Relaxed structures from a DFT study of one Mn atom on free-standing graphene with a divacancy whose 4 rim atoms are replaced by O

They can include metastable forms and reference structures, such as a clean host or a free molecule. Learned potentials proposed many of the starting structures, and made any amorphous part.

A slab (C66MnO4, net moment 4 μB), relaxed in r2SCAN+rVV10:
71
Lattice="14.7285 0 0 -7.3642 12.7552 0 0 0 14" pbc="T T F"
C 9.218 0.346 6.344
C 6.745 0.358 6.343
C 1.851 1.823 6.344
C 4.305 1.795 6.341
C 6.766 1.77 6.329
C 9.24 1.758 6.334
C 10.484 2.45 6.337
C 0.648 2.518 6.343
C 3.078 2.509 6.325
C 5.529 2.482 6.322
C 7.999 2.473 6.32
C -1.816 3.887 6.347
C 0.629 3.923 6.327
C 3.074 3.914 6.303
C 5.533 3.901 6.299
C 7.996 3.886 6.304
C 10.461 3.872 6.322
C -0.603 4.628 6.34
C 1.848 4.622 6.307
C 4.307 4.613 6.294
C 6.761 4.599 6.292
C 9.221 4.59 6.306
C 11.672 4.598 6.327
C -3.067 6.023 6.323
C -0.619 6.032 6.335
C 1.837 6.039 6.31
C 4.297 6.021 6.286
C 6.751 6.011 6.284
C 9.213 6.009 6.303
C -1.854 6.748 6.335
C 0.608 6.745 6.327
C 3.062 6.735 6.298
C 5.522 6.717 6.28
C 7.978 6.725 6.295
C 10.426 6.733 6.315
C 3.052 8.144 6.306
C 5.51 8.135 6.283
C 7.962 8.128 6.31
C -4.314 8.159 6.329
C -1.862 8.166 6.344
C 0.598 8.157 6.335
C 4.285 8.842 6.296
C 6.73 8.834 6.3
C -3.102 8.884 6.346
C -0.638 8.871 6.348
C 1.826 8.855 6.329
C 9.175 8.869 6.336
C 4.28 10.247 6.32
C 6.71 10.239 6.326
C 1.83 10.274 6.343
C 5.507 10.934 6.332
C 3.054 10.962 6.345
C 0.613 12.398 6.346
C 11.668 0.308 6.371
O 1.833 0.43 6.421
C 4.27 0.373 6.363
C 11.748 1.72 6.36
O -0.549 1.805 6.417
C 12.93 2.495 6.369
C -5.572 10.261 6.367
C -3.125 10.306 6.361
C -0.64 10.283 6.354
C -4.389 11.036 6.373
C -1.881 10.998 6.36
C 0.592 10.986 6.351
O 7.907 10.951 6.407
O 5.526 12.326 6.413
C -4.309 12.448 6.383
C -1.859 12.41 6.355
C 3.089 12.383 6.357
Mn 7.359 12.752 7.72

A slab (C66MnO4, net moment 1 μB), relaxed in r2SCAN+rVV10:
71
Lattice="14.7285 0 0 -7.3642 12.7552 0 0 0 14" pbc="T T F"
O 5.727 11.949 6.042
C 5.588 10.829 6.712
C 6.756 10.137 7.104
O 7.947 10.876 7.12
C 4.316 10.256 7.156
C 5.506 8.116 7.437
C 6.746 8.789 7.404
C 4.296 8.851 7.362
C -5.573 10.247 7.394
C 3.114 11.004 7.397
C 7.968 8.111 7.537
C 3.063 8.159 7.49
C 1.844 8.881 7.482
C 9.183 8.859 7.513
C 1.868 10.305 7.47
C -4.391 11.034 7.504
C 4.253 0.371 7.615
C 6.742 0.365 7.621
C 1.83 6.048 7.629
C 4.28 6.021 7.608
C 6.737 6.011 7.646
C 3.06 6.745 7.581
C 5.509 6.715 7.573
C 7.969 6.717 7.643
C 0.611 6.765 7.62
C -4.307 8.167 7.611
C -1.854 8.183 7.614
C 0.612 8.181 7.556
C -3.095 8.895 7.59
C -0.622 8.888 7.573
C -3.121 10.315 7.556
C -0.621 10.302 7.565
C -1.874 11.008 7.573
C 0.62 11.006 7.552
C -1.865 12.417 7.592
C 0.623 12.421 7.598
C -4.336 12.453 7.581
O 1.817 0.408 7.668
C 9.232 0.366 7.665
C 1.813 1.795 7.695
C 4.273 1.795 7.658
C 6.743 1.779 7.675
C 3.044 2.499 7.674
C 5.503 2.485 7.675
C 7.975 2.483 7.726
C 0.607 3.925 7.729
C 3.049 3.912 7.671
C 5.507 3.901 7.681
C 7.971 3.899 7.732
C -0.61 4.649 7.742
C 1.831 4.628 7.676
C 4.283 4.609 7.658
C 6.739 4.603 7.695
C 9.197 4.614 7.744
C -3.076 6.05 7.723
C 9.201 6.023 7.702
C -0.617 6.055 7.682
C -1.852 6.768 7.675
C 10.422 6.751 7.687
C 3.131 12.427 7.663
O -0.621 1.845 7.827
C 9.218 1.781 7.751
C 0.615 2.511 7.753
C 10.441 2.503 7.811
C -1.841 3.932 7.804
C 10.432 3.914 7.785
C 11.648 4.635 7.784
Mn 6.274 12.554 7.837
C 11.68 1.784 7.903
C 12.873 2.555 7.869
C 11.693 0.37 7.958

A slab (C66MnO4, net moment 1 μB), relaxed in r2SCAN+rVV10:
71
Lattice="14.7285 0 0 -7.3642 12.7552 0 0 0 14" pbc="T T F"
O 5.838 12.098 5.831
C 5.631 10.921 6.428
C 6.784 10.206 6.735
C 4.337 10.3 6.678
O 7.975 10.898 6.744
C 4.301 8.879 6.823
C 3.1 11.006 6.813
C 4.286 0.361 6.941
C 6.731 0.359 6.911
C 4.3 1.786 6.916
C 6.718 1.779 6.915
C 5.503 2.494 6.901
C 12.725 2.498 6.93
C 5.499 3.912 6.916
C 4.279 4.619 6.941
C 6.718 4.623 6.939
C 4.278 6.032 6.936
C 5.503 6.738 6.923
C 5.51 8.149 6.879
C 3.066 8.163 6.9
C 6.75 8.826 6.901
C 1.841 8.867 6.907
C -5.56 10.253 6.904
C 1.862 10.293 6.878
C 0.613 10.99 6.925
C -1.853 12.398 6.92
C 0.6 12.41 6.921
C 9.18 0.375 6.96
Mn 13.479 0.722 7.017
C 9.131 1.794 6.994
C 11.499 1.861 7.04
C 3.094 2.495 6.981
C 7.918 2.5 6.958
C 10.302 2.553 7.023
C 3.061 3.907 7.004
C 7.937 3.919 6.964
C 10.375 3.947 7.02
C 9.157 4.645 6.998
C 1.828 6.017 7.03
C 6.725 6.034 6.95
C 9.181 6.046 7.011
C 3.054 6.739 6.953
C 7.955 6.74 6.983
C 10.417 6.745 7.039
C -1.845 8.15 7.018
C 0.612 8.15 6.985
C 7.966 8.135 6.966
C -4.301 8.159 7.014
C -3.082 8.872 6.999
C -0.617 8.859 6.988
C 9.193 8.861 6.966
C -3.102 10.293 6.97
C -0.617 10.277 6.955
C -4.361 11.02 6.961
C -1.861 10.986 6.952
C -4.296 12.441 7.008
C 3.076 12.434 6.969
C 11.563 0.479 7.141
C -1.867 3.872 7.069
C 1.827 4.589 7.098
C 11.628 4.616 7.06
C -3.084 6.029 7.067
C -0.619 5.996 7.109
C -1.847 6.728 7.063
C 0.605 6.726 7.057
O 1.914 0.398 7.164
C 1.92 1.776 7.176
C -0.615 4.567 7.186
C 0.619 3.849 7.284
C 0.737 2.418 7.53
O -0.152 1.65 8.169

A slab (C66MnO4, net moment 1 μB), relaxed in r2SCAN+rVV10:
71
Lattice="14.7285 0 0 -7.3642 12.7552 0 0 0 14" pbc="T T F"
O -0.185 1.791 6.052
O 5.72 12.018 6.052
C 0.713 2.453 6.732
C 5.596 10.91 6.731
O 1.928 0.414 6.949
O 7.969 10.877 6.948
C 1.92 1.792 7.037
C 6.771 10.195 7.036
C 0.61 3.858 7.096
C -5.568 10.251 7.128
C 4.327 10.296 7.094
C -4.299 12.45 7.128
Mn 13.427 0.75 7.179
C 4.296 8.878 7.25
C -4.367 11.023 7.156
C 4.289 0.367 7.292
C 3.089 2.498 7.287
C 3.059 3.912 7.323
C -0.632 4.557 7.294
C 1.823 4.594 7.251
C -0.629 5.991 7.318
C 1.823 6.021 7.306
C 0.598 6.726 7.279
C 3.051 6.741 7.349
C 5.505 8.148 7.322
C -1.852 8.152 7.341
C 0.607 8.152 7.286
C 3.061 8.164 7.306
C 6.745 8.829 7.286
C -3.086 8.875 7.321
C -0.623 8.862 7.308
C 1.837 8.873 7.279
C 9.189 8.856 7.292
C -3.108 10.297 7.264
C -0.623 10.281 7.34
C 1.86 10.302 7.316
C -1.866 10.989 7.321
C 3.101 11.022 7.293
C 4.301 1.788 7.369
C 4.277 4.619 7.425
C 4.276 6.033 7.408
C -1.853 6.725 7.392
C 5.501 6.739 7.425
C 7.965 8.135 7.368
C -4.305 8.157 7.367
C 0.612 10.996 7.391
C -1.854 12.403 7.366
C 6.732 0.36 7.481
C 6.721 1.778 7.549
C 5.505 2.493 7.49
C 5.499 3.913 7.509
C -3.084 6.024 7.499
C 6.724 6.034 7.508
C 9.184 6.044 7.55
C 7.957 6.739 7.489
C 10.417 6.743 7.482
C 0.605 12.412 7.498
C 9.19 0.366 7.629
C -1.862 3.859 7.588
C 7.942 3.917 7.643
C 6.719 4.623 7.567
C 11.641 4.611 7.63
C 3.09 12.436 7.587
C 9.147 1.79 7.722
C 7.93 2.496 7.651
C 10.386 3.937 7.723
C 9.167 4.638 7.652
C 10.329 2.539 7.812
C 11.614 0.439 7.856
C 11.531 1.845 7.948
C 12.79 2.476 7.856

A slab (C66MnO4, net moment 4 μB), relaxed in r2SCAN+rVV10:
71
Lattice="14.7285 0 0 -7.3642 12.7552 0 0 0 14" pbc="T T F"
Mn 7.361 12.752 6.257
C 9.219 0.346 7.63
C 11.669 0.308 7.598
O 1.834 0.431 7.552
C 4.271 0.373 7.62
C 6.747 0.357 7.638
C 11.749 1.719 7.599
O -0.546 1.805 7.558
C 1.853 1.823 7.65
C 6.768 1.77 7.649
C 9.241 1.758 7.627
C 10.485 2.449 7.616
C 8 2.473 7.645
C 12.932 2.495 7.597
C -1.815 3.887 7.622
C 10.462 3.872 7.627
C 9.222 4.589 7.645
C 11.674 4.597 7.63
C -3.066 6.023 7.639
C 9.214 6.008 7.65
C -1.853 6.747 7.649
C 10.428 6.733 7.639
C -4.312 8.158 7.631
C -1.861 8.166 7.645
C -3.101 8.883 7.627
C 9.176 8.869 7.625
C -5.57 10.261 7.6
C -3.123 10.306 7.616
C -0.639 10.283 7.645
C -4.388 11.036 7.599
C -1.88 10.998 7.627
C 0.594 10.985 7.649
O 7.908 10.951 7.567
O 5.527 12.325 7.561
C -4.308 12.448 7.595
C -1.858 12.41 7.629
C 0.615 12.398 7.638
C 3.09 12.383 7.623
C 4.306 1.794 7.654
C 0.65 2.517 7.651
C 3.079 2.508 7.682
C 5.53 2.482 7.669
C 0.63 3.922 7.683
C 3.075 3.913 7.722
C 5.535 3.901 7.701
C 7.998 3.885 7.659
C -0.601 4.628 7.655
C 1.849 4.621 7.723
C 4.308 4.612 7.729
C 6.762 4.599 7.69
C -0.618 6.031 7.67
C 1.838 6.039 7.73
C 4.299 6.021 7.743
C 6.753 6.011 7.701
C 0.609 6.745 7.701
C 3.063 6.735 7.743
C 5.524 6.717 7.729
C 7.98 6.724 7.67
C 3.053 8.143 7.729
C 5.512 8.135 7.722
C 7.963 8.128 7.657
C 0.599 8.157 7.69
C 4.286 8.842 7.722
C 6.731 8.833 7.685
C -0.636 8.87 7.659
C 1.827 8.855 7.7
C 4.282 10.247 7.683
C 6.712 10.239 7.656
C 1.831 10.274 7.669
C 5.509 10.933 7.655
C 3.055 10.961 7.655

A slab (C66MnO4, net moment 3 μB), relaxed in r2SCAN+rVV10:
71
Lattice="14.7285 0 0 -7.3642 12.7552 0 0 0 14" pbc="T T F"
O 5.533 12.328 5.987
C 6.738 8.835 6.236
C 6.744 10.247 6.195
C 4.298 10.252 6.228
C 5.532 10.94 6.162
O 7.933 10.935 6.199
C 9.224 0.337 6.344
C 4.273 0.364 6.337
C 6.747 0.35 6.328
C 11.744 1.739 6.313
C 4.298 1.786 6.344
C 6.763 1.765 6.334
C 9.238 1.758 6.339
C 3.068 2.493 6.346
C 5.527 2.477 6.334
C 8.001 2.466 6.329
C 10.48 2.456 6.316
C 12.919 2.508 6.323
C -1.822 3.903 6.306
C 0.626 3.9 6.346
C 3.069 3.902 6.328
C 5.529 3.895 6.319
C 7.993 3.884 6.309
C 10.458 3.876 6.295
C -0.599 4.621 6.326
C 1.846 4.609 6.321
C 4.303 4.603 6.313
C 6.759 4.595 6.303
C 9.219 4.591 6.293
C 11.671 4.604 6.285
C -3.068 6.026 6.279
C -0.614 6.029 6.303
C 1.837 6.028 6.3
C 4.297 6.016 6.293
C 6.751 6.009 6.281
C 9.211 6.009 6.278
C -1.849 6.744 6.285
C 0.613 6.739 6.295
C 3.065 6.729 6.288
C 5.523 6.716 6.275
C 7.978 6.721 6.27
C 10.429 6.735 6.274
C 3.059 8.141 6.273
C 5.516 8.134 6.252
C 7.964 8.128 6.251
C -4.309 8.156 6.27
C -1.858 8.163 6.282
C 0.604 8.153 6.281
C 4.293 8.844 6.256
C -3.096 8.88 6.279
C -0.63 8.865 6.285
C 1.832 8.852 6.268
C 9.182 8.865 6.254
C -5.58 10.26 6.251
C -3.123 10.303 6.293
C -0.636 10.278 6.297
C 1.835 10.27 6.269
C -4.385 11.031 6.293
C -1.877 10.991 6.307
C 0.601 10.979 6.299
C 3.064 10.966 6.26
C -1.856 12.403 6.322
C 0.617 12.393 6.323
C 3.084 12.375 6.338
C -4.319 12.45 6.336
C 11.697 0.298 6.438
O 1.852 0.407 6.385
C 1.842 1.781 6.369
C 0.637 2.487 6.387
O -0.584 1.808 6.471
Mn 13.348 0.268 8.013
